Relaxed point defects in As2Te3 (R-3m)

Each is one defect in a periodic cell, named by the atoms that it adds and removes. Nearby atoms may have rearranged, and its site needn't be the most stable one. Unless it was free, the lattice is the bulk crystal's, which may come from another functional.

One Te vacancy (As20Te29, charge +2), loosely relaxed in r2SCAN+rVV10:
49
Lattice="10.1192 -3.5054 0 -4.0477 2.3369 -9.9882 0 14.0216 0" pbc="T T T"
Te 1.996 12.843 -9.985
Te -0.002 2.326 -9.906
Te 4.074 2.327 -9.883
As 2.1 1.143 -8.202
As -2.006 8.214 -8.209
As 0.082 11.707 -8.172
As 4.101 11.69 -8.204
As 6.044 1.236 -8.143
As 4.021 4.528 -8.071
As -0.036 4.617 -8.131
As -1.85 15.239 -8.056
As 5.991 8.123 -8.03
As 1.978 8.224 -7.905
Te -2.069 10.541 -6.557
Te 6.043 10.491 -6.595
Te 4.093 -0.052 -6.539
Te -2.001 3.509 -6.48
Te 2.023 3.475 -6.515
Te 6.071 3.518 -6.538
Te 3.983 7.025 -6.465
Te -0.035 7.05 -6.5
Te 1.997 10.607 -6.525
Te 0.019 14.015 -6.526
Te 8.071 2.29 -3.458
Te 1.99 5.788 -3.487
Te 6.053 5.863 -3.496
Te -0.011 9.295 -3.52
Te 8.086 9.346 -3.472
Te 4.028 9.368 -3.466
Te 2.074 12.832 -3.495
Te 0.076 2.263 -3.437
Te 4.12 2.341 -3.412
As 2.118 1.171 -1.89
As 0.008 4.731 -1.861
As 8.082 4.754 -1.947
As 6.084 8.201 -1.887
As -0.022 11.591 -1.929
As 8.356 -2.482 -1.824
As 3.997 4.759 -1.842
As 1.968 8.129 -1.826
As 3.872 11.523 -1.821
As 6.062 1.476 -1.727
Te 6.084 3.534 -0.055
Te 0.02 7.026 -0.073
Te 8.112 6.999 -0.111
Te 2.016 10.538 -0.136
Te -0.018 14.015 -0.107
Te 2.042 3.493 0
Te 4.025 7.016 -0.034

One Te vacancy (As20Te29), relaxed in r2SCAN+rVV10:
49
Lattice="10.1192 -3.5054 0 -4.0477 2.3369 -9.9882 0 14.0216 0" pbc="T T T"
Te -2.039 5.891 -9.973
Te 1.964 12.89 -9.943
Te 0.006 2.384 -9.848
Te 4.047 2.366 -9.845
As 2.11 7.89 -8.321
As 0.171 11.605 -8.183
As 2.066 1.07 -8.115
As 5.994 1.238 -8.147
As 4.062 4.482 -8.073
As 0.055 4.558 -8.052
As -1.908 8.156 -8.108
As 4.017 11.597 -8.099
As -1.798 15.339 -8.032
As 6.056 8.174 -7.865
Te 1.991 10.545 -6.57
Te 6.022 10.554 -6.554
Te 4.062 0.002 -6.5
Te 6.067 3.516 -6.517
Te 2.019 3.555 -6.468
Te 0.013 7.112 -6.535
Te 3.97 7.068 -6.486
Te -0.005 14.089 -6.488
Te -2.026 3.575 -6.411
Te -2.071 10.595 -6.422
Te 4.094 2.347 -3.499
Te 8.039 2.325 -3.487
Te 1.986 5.81 -3.457
Te 6.01 5.889 -3.465
Te -0.037 9.309 -3.509
Te 4.018 9.432 -3.5
Te 8.059 9.384 -3.514
Te 2.029 12.875 -3.487
Te 0.083 2.338 -3.416
As 6.037 1.082 -2.324
As 8.352 -2.46 -1.856
As 8.111 4.649 -1.873
As 4.071 4.718 -1.862
As 6.117 8.201 -1.91
As 3.871 11.55 -1.857
As 0.01 11.566 -1.913
As 2.06 1.136 -1.849
As 1.964 8.136 -1.834
As 0.081 4.725 -1.716
Te 1.98 10.621 -0.17
Te -0.039 0.042 -0.129
Te 6.05 3.412 -0.067
Te -0.001 7.104 -0.099
Te 8.076 7.064 -0.072
Te 3.997 7.066 -0.016

One Te vacancy (As20Te29, charge +2), relaxed in HSE06:
49
Lattice="10.1192 -3.5054 0 -4.0477 2.3369 -9.9882 0 14.0216 0" pbc="T T T"
Te 2.003 12.849 -9.968
Te -2.033 5.778 -9.864
Te 0.072 2.305 -9.833
Te 4.079 2.307 -9.78
As -0.138 4.63 -8.285
As 6.111 1.188 -8.203
As 0.27 11.832 -8.194
As 4.194 11.79 -8.187
As 2.162 1.229 -8.103
As -1.719 15.271 -8.137
As 4.048 4.401 -8.042
As -2.057 8.146 -8.027
As 1.949 8.214 -7.763
As 5.931 8.15 -7.706
Te -1.935 3.478 -6.56
Te 4.121 -0.126 -6.549
Te 2.09 3.409 -6.477
Te 6.08 3.429 -6.523
Te -0.112 7.043 -6.477
Te 5.996 10.51 -6.546
Te 1.973 10.593 -6.517
Te 0.03 13.961 -6.547
Te -2.202 10.51 -6.405
Te 3.851 7.035 -6.312
Te 4.12 2.326 -3.56
Te 0.175 2.128 -3.528
Te 8.071 2.383 -3.491
Te 1.956 5.845 -3.486
Te 6 5.891 -3.471
Te -0.085 9.311 -3.538
Te 3.928 9.318 -3.505
Te 2.059 12.777 -3.524
Te 8.055 9.323 -3.449
As 2.186 1.093 -2.125
As 8.503 -2.555 -1.944
As 6.047 1.586 -1.889
As 8.06 4.841 -1.919
As 2.028 8.127 -1.881
As -0.009 11.499 -1.905
As 3.796 11.455 -1.924
As 4.064 4.918 -1.829
As -0.07 5.042 -1.845
As 6.157 8.207 -1.771
Te 8.104 7.011 -0.196
Te 1.99 10.516 -0.206
Te 6.041 3.522 -0.125
Te 3.96 7.013 -0.136
Te -0.045 7.072 -0.142
Te 0.015 14.001 -0.088

One Te vacancy (As20Te29), relaxed in HSE06:
49
Lattice="10.1192 -3.5054 0 -4.0477 2.3369 -9.9882 0 14.0216 0" pbc="T T T"
Te -2.06 5.943 -9.971
Te -0.063 9.436 -9.972
Te 1.94 12.888 -9.886
Te 4.033 2.323 -9.831
Te 0.006 2.376 -9.78
As 2.098 7.759 -8.314
As 5.98 1.271 -8.223
As 0.213 11.668 -8.195
As 2.084 0.99 -8.114
As 4.05 4.435 -8.099
As -1.878 8.233 -8.113
As 4.001 11.617 -8.05
As -1.731 1.396 -8.009
As 0.144 4.521 -8.042
As 5.995 8.212 -7.697
Te 4.079 -0.024 -6.55
Te 6.03 3.475 -6.57
Te 0.046 7.166 -6.58
Te 1.992 10.584 -6.593
Te 2.033 3.541 -6.464
Te 3.908 7.002 -6.479
Te 5.918 10.544 -6.464
Te -0.001 14.085 -6.501
Te -1.927 3.616 -6.447
Te -2.138 10.59 -6.365
Te 8.024 2.383 -3.538
Te 4.046 2.482 -3.519
Te 5.985 5.941 -3.459
Te -0.03 9.256 -3.477
Te 8.035 9.312 -3.538
Te 3.907 9.404 -3.462
Te 2.031 12.889 -3.503
Te 0.114 2.273 -3.428
Te 2.005 5.845 -3.391
As 6 1.225 -2.401
As 8.405 -2.514 -1.942
As 2.024 1.107 -1.934
As 8.217 4.558 -1.898
As 4.103 4.782 -1.898
As 6.212 8.146 -1.908
As 3.738 11.574 -1.912
As 2.062 8.152 -1.822
As -0.035 11.457 -1.829
As 0.191 4.774 -1.599
Te -0.033 0.045 -0.2
Te 1.955 10.631 -0.176
Te 6.042 3.361 -0.093
Te -0.031 7.073 -0.105
Te 8.099 7.074 -0.127

Te in place of one As atom (As19Te31, charge +1), relaxed in r2SCAN+rVV10:
50
Lattice="10.1192 -3.5054 0 -4.0477 2.3369 -9.9882 0 14.0216 0" pbc="T T T"
Te -4.037 2.336 -9.977
As -2.013 8.164 -8.171
As 2.024 8.191 -8.185
As 6.066 8.161 -8.168
As 6.123 1.149 -8.132
Te 2.026 1.184 -8.148
As -0.002 4.733 -8.128
As 4.084 4.705 -8.123
As -0.028 11.636 -8.126
As 4.074 11.652 -8.137
As -2.065 15.188 -8.14
Te 4.054 7.058 -6.554
Te -2.048 10.512 -6.553
Te 2.017 10.52 -6.555
Te 4.158 -0.046 -6.452
Te -2.019 3.539 -6.529
Te 6.077 3.542 -6.546
Te -0.022 7.056 -6.55
Te 6.059 10.511 -6.547
Te -0.115 13.968 -6.464
Te 2.013 3.682 -6.424
Te -0.01 2.311 -3.479
Te 4.064 2.288 -3.473
Te 8.107 2.317 -3.468
Te 2.054 5.838 -3.491
Te 6.086 5.811 -3.475
Te 6.091 -1.197 -3.424
Te 0.001 9.342 -3.439
Te 4.054 9.346 -3.439
Te 8.094 9.325 -3.424
Te 2.04 12.829 -3.442
As 1.97 1.192 -1.902
As 6.056 1.18 -1.854
As 0.012 4.72 -1.922
As 4.064 4.659 -1.867
As 8.091 4.669 -1.853
As 6.052 8.147 -1.885
As 2.02 8.216 -1.868
As 8.062 -2.315 -1.84
As -0.002 11.697 -1.83
As 4.022 11.697 -1.812
Te 4.011 0.038 -0.013
Te 8.147 0.028 -0.022
Te 2.033 3.502 -0.009
Te 6.069 3.513 -0.014
Te -0.006 7.008 -0.018
Te 4.048 7.006 -0.018
Te 8.094 7.008 -0.004
Te 2.028 10.518 -0.011
Te 6.067 10.453 -0.019

Te in place of one As atom (As19Te31, charge -1), relaxed in r2SCAN+rVV10:
50
Lattice="10.1192 -3.5054 0 -4.0477 2.3369 -9.9882 0 14.0216 0" pbc="T T T"
Te -4.041 2.349 -9.969
Te -0.005 9.361 -9.954
Te 6.022 5.812 -9.894
Te 4.047 9.342 -9.925
Te -2.032 12.843 -9.95
As 2.109 8.288 -8.297
As 6.343 1.095 -8.239
As -0.077 11.566 -8.21
As -1.996 15.038 -8.19
As 4.178 4.752 -8.148
As 6.044 8.105 -8.138
As -2.07 8.156 -8.148
Te 2.003 1.104 -7.914
As 4.126 11.619 -7.923
As 0.113 4.792 -7.491
Te 4.076 7.034 -6.561
Te -2.026 10.505 -6.55
Te 6.067 3.549 -6.543
Te 2.03 10.478 -6.548
Te 4.119 -0.037 -6.38
Te -2.045 3.536 -6.44
Te -0.091 7.208 -6.402
Te 6.087 10.551 -6.427
Te -0.168 14.014 -6.342
Te 2.057 3.876 -5.928
Te 1.996 5.882 -3.614
Te 8.061 9.248 -3.595
Te -0.058 2.31 -3.492
Te 4.048 2.263 -3.541
Te 6.083 5.751 -3.548
Te 4.05 9.324 -3.532
Te 0.038 9.356 -3.46
Te 2.022 12.859 -3.488
Te 6.07 -1.189 -3.435
Te 8.074 2.284 -3.409
As 4.054 4.635 -2.163
As 0.009 11.736 -2.075
As 2.071 8.259 -2.009
As 8.041 -2.299 -1.906
As 1.971 1.152 -1.883
As 5.976 8.321 -1.868
As 6.168 1.166 -1.777
As -0.009 4.555 -1.77
As 7.875 4.614 -1.793
As 4.1 11.792 -1.677
Te 8.108 -0.009 -0.102
Te 6.01 3.508 -0.09
Te 6.061 10.441 -0.128
Te 4.018 0.019 -0.022
Te 2.037 3.489 -0.011

One interstitial As atom (As21Te30, charge +3), relaxed in r2SCAN+rVV10:
51
Lattice="10.1192 -3.5054 0 -4.0477 2.3369 -9.9882 0 14.0216 0" pbc="T T T"
Te 0.028 2.383 -9.967
Te -4.01 16.338 -9.967
Te -0.048 9.346 -9.936
Te 2.036 12.89 -9.842
As 6.135 8.162 -8.401
As 1.888 8.229 -8.267
As -1.93 15.255 -8.283
As -2.071 8.026 -8.187
As 4.013 11.659 -8.155
As 4.025 4.517 -8.1
As -0.001 4.709 -8.084
As 0.173 11.798 -8.095
As 6.026 1.058 -8.047
As 2.033 1.182 -8.001
Te 4.111 6.973 -6.665
Te 6.121 10.474 -6.669
Te -0.061 7.066 -6.558
Te -2.094 10.447 -6.641
Te 4.039 -0.008 -6.465
Te -2.026 3.496 -6.524
Te 6.029 3.474 -6.544
Te 2.027 10.53 -6.538
Te 0.024 14.061 -6.483
Te 1.999 3.572 -6.447
As 6.084 8.164 -5.003
Te 6.116 -1.137 -3.451
Te 0.027 2.272 -3.548
Te 4.056 2.344 -3.466
Te 8.108 2.337 -3.522
Te 2.005 5.798 -3.511
Te -0.001 9.336 -3.454
Te 2.09 12.794 -3.439
Te 6.026 5.882 -3.321
Te 4.126 9.418 -3.348
Te 8.037 9.383 -3.329
As -0.006 4.663 -1.99
As 8.122 -2.17 -1.893
As 2.028 1.127 -1.917
As 6.117 1.274 -1.941
As 1.861 8.075 -1.911
As 8.136 4.694 -1.837
As 4.095 11.829 -1.81
As 3.951 4.608 -1.709
As 0.124 11.638 -1.73
As 6.011 8.201 -1.597
Te -0.004 6.976 -0.15
Te 2.073 10.518 -0.062
Te 8.098 -0.003 -0.002
Te 2 3.455 -0.025
Te 6.036 3.525 -0.029
Te 8.1 7.008 -0.001

One interstitial As atom (As21Te30, charge +1), loosely relaxed in r2SCAN+rVV10:
51
Lattice="10.1192 -3.5054 0 -4.0477 2.3369 -9.9882 0 14.0216 0" pbc="T T T"
Te 4.017 9.348 -9.968
Te 6.076 12.847 -9.969
Te 4.105 2.369 -9.889
As -0.028 4.63 -8.278
As 5.85 8.141 -8.285
As 2.194 1.255 -8.237
As 4.032 4.675 -8.165
As -2.045 8.012 -8.193
As 1.976 8.117 -8.236
As 6.086 1.162 -8.142
As -0.196 11.569 -8.133
As 3.871 11.721 -8.104
As -2.391 15.159 -8.044
Te -2.012 3.45 -6.553
Te 2.113 3.579 -6.59
Te -0.026 6.915 -6.632
Te 3.987 7.043 -6.566
Te -2.019 10.329 -6.598
Te 1.93 10.549 -6.568
Te 4.101 0.078 -6.548
Te 6.133 3.519 -6.546
Te 5.811 10.588 -6.536
As -1.269 13.182 -6.464
Te 0.709 0.565 -5.784
Te 6.111 5.814 -3.551
Te 4.111 2.224 -3.503
Te 8.139 2.339 -3.488
Te 0.055 2.431 -3.46
Te 2.055 5.814 -3.539
Te 4.011 9.276 -3.527
Te -0.013 9.363 -3.477
Te 6.076 -1.265 -3.449
Te 8.109 9.445 -3.398
Te 2.089 12.749 -3.437
As 0.004 4.784 -2.045
As 5.923 8.13 -2.002
As 2.058 1.123 -1.889
As 5.939 1.075 -1.886
As 4.008 4.727 -1.883
As 8.089 4.676 -1.893
As 1.951 8.234 -1.874
As 0.003 11.69 -1.87
As 3.956 11.611 -1.801
As 7.896 -2.39 -1.694
Te 4.082 6.968 -0.164
Te 4.059 -0.08 -0.064
Te 2.066 3.458 -0.051
Te 1.991 10.459 -0.102
Te 6.079 3.477 -0.017
Te 0.013 7.049 -0.039
Te 6.037 10.53 -0.022

One interstitial As atom (As21Te30, charge -1), loosely relaxed in r2SCAN+rVV10:
51
Lattice="10.1192 -3.5054 0 -4.0477 2.3369 -9.9882 0 14.0216 0" pbc="T T T"
Te -0.005 2.292 -9.987
Te 4.098 2.415 -9.982
Te 2.021 5.854 -9.969
As 5.893 8.147 -8.345
As 3.923 11.661 -8.254
As 2.195 1.231 -8.187
As 0.044 4.677 -8.245
As 4.014 4.732 -8.161
As 1.959 8.17 -8.177
As 6.168 1.123 -8.112
As -2.094 8.08 -8.114
As -0.25 11.543 -8.136
As -2.205 15.057 -8.089
Te 4.175 0.041 -6.622
Te 2.115 3.601 -6.632
Te -0.034 6.999 -6.553
Te -2.125 10.362 -6.603
Te 5.883 10.55 -6.62
Te 1.909 10.59 -6.595
Te -2.005 3.434 -6.549
Te 6.072 3.538 -6.494
Te 3.976 7.118 -6.546
As -1.156 13.347 -6.537
Te 1.02 0.368 -5.857
Te 6.061 5.789 -3.613
Te 4.051 2.244 -3.503
Te 8.09 2.258 -3.508
Te 2.009 5.779 -3.527
Te -0.03 9.34 -3.517
Te 4.037 9.339 -3.505
Te 5.996 -1.215 -3.394
Te -0.002 2.421 -3.394
Te 8.085 9.381 -3.386
Te 2.067 12.722 -3.338
As 8.076 4.638 -2.04
As 5.928 8.143 -2.002
As 5.953 1.085 -1.851
As -0.125 4.647 -1.863
As 3.95 4.698 -1.905
As 1.933 8.14 -1.893
As 2.026 1.203 -1.832
As 4.048 11.646 -1.756
As -0.025 11.699 -1.817
As 8.032 -2.387 -1.695
Te 4.024 6.953 -0.16
Te 2.073 3.487 -0.08
Te -0.01 7.062 -0.068
Te 1.951 10.46 -0.08
Te 10.065 -3.482 -0.048
Te 8.015 6.998 -0.005
Te 6.03 10.518 -0.004

One interstitial As atom (As21Te30, atomic moments summing to 0.6 μB), loosely relaxed in r2SCAN+rVV10:
51
Lattice="10.1192 -3.5054 0 -4.0477 2.3369 -9.9882 0 14.0216 0" pbc="T T T"
Te 4 9.343 -9.97
Te 4.108 2.397 -9.929
As -0.019 4.632 -8.265
As 1.969 8.135 -8.252
As 5.865 8.134 -8.314
As 6.114 1.138 -8.169
As 2.189 1.26 -8.24
As 4.043 4.696 -8.159
As 3.896 11.714 -8.165
As -2.051 8.034 -8.121
As -0.211 11.544 -8.12
As -2.289 15.075 -8.047
Te 4.123 0.07 -6.598
Te -2.001 3.432 -6.566
Te 2.118 3.588 -6.615
Te -0.022 6.937 -6.601
Te 3.984 7.062 -6.564
Te -2.061 10.329 -6.599
Te 1.927 10.562 -6.581
Te 5.839 10.58 -6.57
Te 6.1 3.507 -6.523
As -1.207 13.277 -6.51
Te 0.84 0.522 -5.836
Te 6.091 5.806 -3.555
Te 4.082 2.235 -3.498
Te 8.112 2.307 -3.483
Te 2.026 5.804 -3.52
Te 4.02 9.298 -3.514
Te -0.011 9.359 -3.483
Te 6.03 -1.246 -3.441
Te 0.022 2.442 -3.428
Te 8.09 9.411 -3.381
Te 2.069 12.741 -3.409
As -0.051 4.725 -1.969
As 5.928 8.145 -1.979
As 5.932 1.062 -1.884
As 2.026 1.18 -1.865
As 3.998 4.716 -1.884
As 8.085 4.652 -1.911
As 1.938 8.218 -1.886
As 3.996 11.634 -1.8
As 0 11.706 -1.847
As 7.968 -2.409 -1.672
Te 2.073 3.466 -0.06
Te 4.056 6.952 -0.146
Te 1.98 10.467 -0.092
Te 4.042 -0.07 -0.043
Te 6.078 3.489 -0.016
Te 0.008 7.067 -0.037
Te 6.03 10.523 -0.024
Te 10.08 10.525 -0.024

One interstitial As atom (As21Te30, charge +2, atomic moments summing to 0.6 μB), relaxed in r2SCAN+rVV10:
51
Lattice="10.1192 -3.5054 0 -4.0477 2.3369 -9.9882 0 14.0216 0" pbc="T T T"
Te 4.035 9.346 -9.952
Te 4.097 2.317 -9.928
Te 6.078 12.833 -9.944
As 2.24 1.293 -8.283
As -0.039 4.655 -8.334
As 1.953 8.077 -8.266
As 5.834 8.15 -8.264
As 4.014 4.655 -8.18
As -2.072 7.997 -8.197
As 6.089 1.116 -8.097
As 3.882 11.738 -8.124
As -0.145 11.487 -7.979
As -2.44 15.158 -8.023
Te -0.026 6.895 -6.659
Te -2.006 3.445 -6.575
Te 6.112 3.509 -6.558
Te 2.114 3.588 -6.617
Te 3.993 7.009 -6.593
Te -2.016 10.24 -6.569
Te 4.084 0.078 -6.537
Te 1.962 10.529 -6.54
Te 5.775 10.589 -6.514
As -1.275 13.197 -6.335
Te 0.677 0.659 -5.708
Te 6.07 -1.251 -3.471
Te 4.104 2.239 -3.499
Te 0.047 2.421 -3.456
Te 8.126 2.412 -3.51
Te 6.091 5.83 -3.52
Te 2.066 5.876 -3.532
Te 4.025 9.267 -3.543
Te 0.009 9.378 -3.458
Te 2.106 12.75 -3.467
Te 8.107 9.369 -3.444
As 0.017 4.891 -2.127
As 5.912 8.14 -1.987
As 2.103 1.123 -1.899
As 5.939 1.052 -1.885
As 3.992 4.712 -1.871
As 8.087 4.72 -1.908
As 7.857 -2.418 -1.758
As 1.951 8.272 -1.846
As 3.955 11.608 -1.831
As 0.091 11.668 -1.835
Te 4.058 -0.074 -0.108
Te 2.05 3.433 -0.083
Te 0.016 7.048 -0.061
Te 4.089 6.985 -0.111
Te 2.017 10.496 -0.102
Te 6.074 3.48 -0.024
Te 6.023 10.527 -0.041

One As vacancy (As19Te30, charge -3), relaxed in r2SCAN+rVV10:
49
Lattice="10.1192 -3.5054 0 -4.0477 2.3369 -9.9882 0 14.0216 0" pbc="T T T"
Te 2.013 5.843 -9.977
Te -0.029 9.349 -9.957
Te -2.012 12.86 -9.975
As -2.037 8.213 -8.229
As 1.985 8.203 -8.212
As 6.076 8.162 -8.216
As -1.9 15.072 -8.167
As 3.945 4.656 -8.057
As 4.125 11.713 -8.092
As 0.015 11.761 -8.066
As 0.057 4.661 -8.034
As 6.068 1.091 -7.89
Te 4.014 0.017 -6.587
Te 1.994 3.485 -6.595
Te -0.038 7.048 -6.561
Te 4.037 7.008 -6.595
Te -2.061 10.512 -6.581
Te 6.07 10.499 -6.593
Te 0.003 14.047 -6.591
Te -1.981 3.508 -6.453
Te 6.014 3.508 -6.492
Te 2.014 10.569 -6.523
Te 6.091 -1.18 -3.492
Te -0.001 2.326 -3.465
Te 2.057 5.836 -3.479
Te 6.063 5.806 -3.498
Te -0.009 9.32 -3.472
Te 8.115 9.337 -3.466
Te 4.089 9.367 -3.458
Te 2.03 12.857 -3.477
Te 4.037 2.323 -3.411
Te 8.084 2.303 -3.446
As 8.16 -2.295 -1.885
As 7.988 4.723 -1.942
As 1.916 8.067 -1.89
As 4.108 11.687 -1.908
As 6.154 1.148 -1.814
As 3.968 4.679 -1.833
As 6.097 8.396 -1.783
As 0.012 11.763 -1.819
As 2.19 1.115 -1.735
As -0.097 4.546 -1.729
Te 8.078 -0.029 -0.056
Te 6.076 10.567 -0.054
Te -0.006 0.012 -0.022
Te 4.092 -0.016 -0.004
Te 2.005 3.51 -0.042
Te -0.003 6.995 -0.039
Te 8.076 7.012 -0.009

One As vacancy (As19Te30, charge -1), relaxed in r2SCAN+rVV10:
49
Lattice="10.1192 -3.5054 0 -4.0477 2.3369 -9.9882 0 14.0216 0" pbc="T T T"
Te 2.023 5.806 -9.962
Te -1.995 12.841 -9.972
Te -4.029 16.316 -9.958
Te 0.057 2.299 -9.94
Te -2.031 5.84 -9.888
Te -0.028 9.285 -9.938
Te 4.053 9.324 -9.943
As -2.05 15.216 -8.334
As 6.021 8.231 -8.196
As 0.037 11.655 -8.235
As 6.332 1.303 -8.144
As 3.968 4.597 -8.133
As 2.108 8.132 -8.126
As 0.098 4.671 -8.012
As -1.945 8.285 -8.019
As 3.9 11.756 -7.929
Te 3.061 0.254 -6.849
Te 4.1 6.97 -6.601
Te -1.991 3.519 -6.54
Te 6.058 3.456 -6.499
Te 2.031 3.595 -6.477
Te 0.001 7.036 -6.492
Te 2.005 10.442 -6.526
Te -1.991 10.592 -6.528
Te 6.019 10.567 -6.544
Te 0.286 13.96 -6.521
Te 6.016 -1.151 -3.566
Te 0.026 2.312 -3.476
Te 6.145 5.746 -3.535
Te 2.071 5.855 -3.494
Te 8.165 9.31 -3.512
Te 4.028 2.267 -3.383
Te 8.092 2.298 -3.397
Te 0.005 9.29 -3.421
Te 4.108 9.346 -3.421
Te 2.079 12.814 -3.443
As 8.12 -2.259 -2.1
As 4.124 4.716 -2.109
As 0.05 11.706 -1.91
As 4.034 11.657 -1.903
As 6.134 1.207 -1.829
As -0.203 4.566 -1.759
As 8.086 4.738 -1.758
As 1.965 8.02 -1.79
As 6.058 8.418 -1.777
As 2.167 1.068 -1.58
Te 8.072 -0.047 -0.076
Te 6.104 10.494 -0.061
Te 0.012 7.005 -0.015

One As vacancy (As19Te30, charge +1), relaxed in r2SCAN+rVV10:
49
Lattice="10.1192 -3.5054 0 -4.0477 2.3369 -9.9882 0 14.0216 0" pbc="T T T"
Te -2.056 5.85 -9.905
Te 2.009 5.864 -9.887
Te 6.066 5.857 -9.881
Te -0.05 9.322 -9.938
Te 4.006 9.366 -9.894
As 4.143 4.712 -8.286
As 0.039 11.502 -8.288
As 4.107 11.377 -8.201
As 6.319 1.284 -8.149
As 0.154 4.775 -8.142
As 6.184 8.075 -8.15
As -1.999 8.2 -8.13
As 2.101 8.07 -8.006
As -2.077 15.185 -8.02
Te 2.132 1.114 -7.276
Te 6.078 3.482 -6.56
Te -2.123 3.531 -6.52
Te 0.012 6.998 -6.485
Te 4.088 6.985 -6.521
Te 1.995 10.541 -6.537
Te 5.994 10.507 -6.493
Te -2.001 10.558 -6.502
Te 1.956 3.723 -6.325
Te -0.242 14.055 -6.321
Te 6.087 5.821 -3.646
Te 0.018 9.328 -3.578
Te 5.965 -1.112 -3.507
Te 4.022 2.298 -3.453
Te 8.096 2.279 -3.476
Te -0.061 2.38 -3.469
Te 2.024 5.878 -3.462
Te 4.058 9.347 -3.471
Te 8.057 9.361 -3.5
Te 2.029 12.864 -3.511
As 4.087 4.647 -2.201
As 8.091 4.648 -2.234
As 8.231 -2.35 -1.918
As 2.122 8.222 -1.877
As 4.109 11.69 -1.904
As 0.079 11.751 -1.923
As -0.132 4.539 -1.794
As 6.101 8.429 -1.778
As 2.156 1.005 -1.718
As 6.068 1.066 -1.746
Te 8.028 0.005 -0.074
Te 6.013 10.563 -0.104
Te -0.021 14.029 -0.129
Te 4.041 -0.021 -0.022
Te 1.967 10.532 -0.014
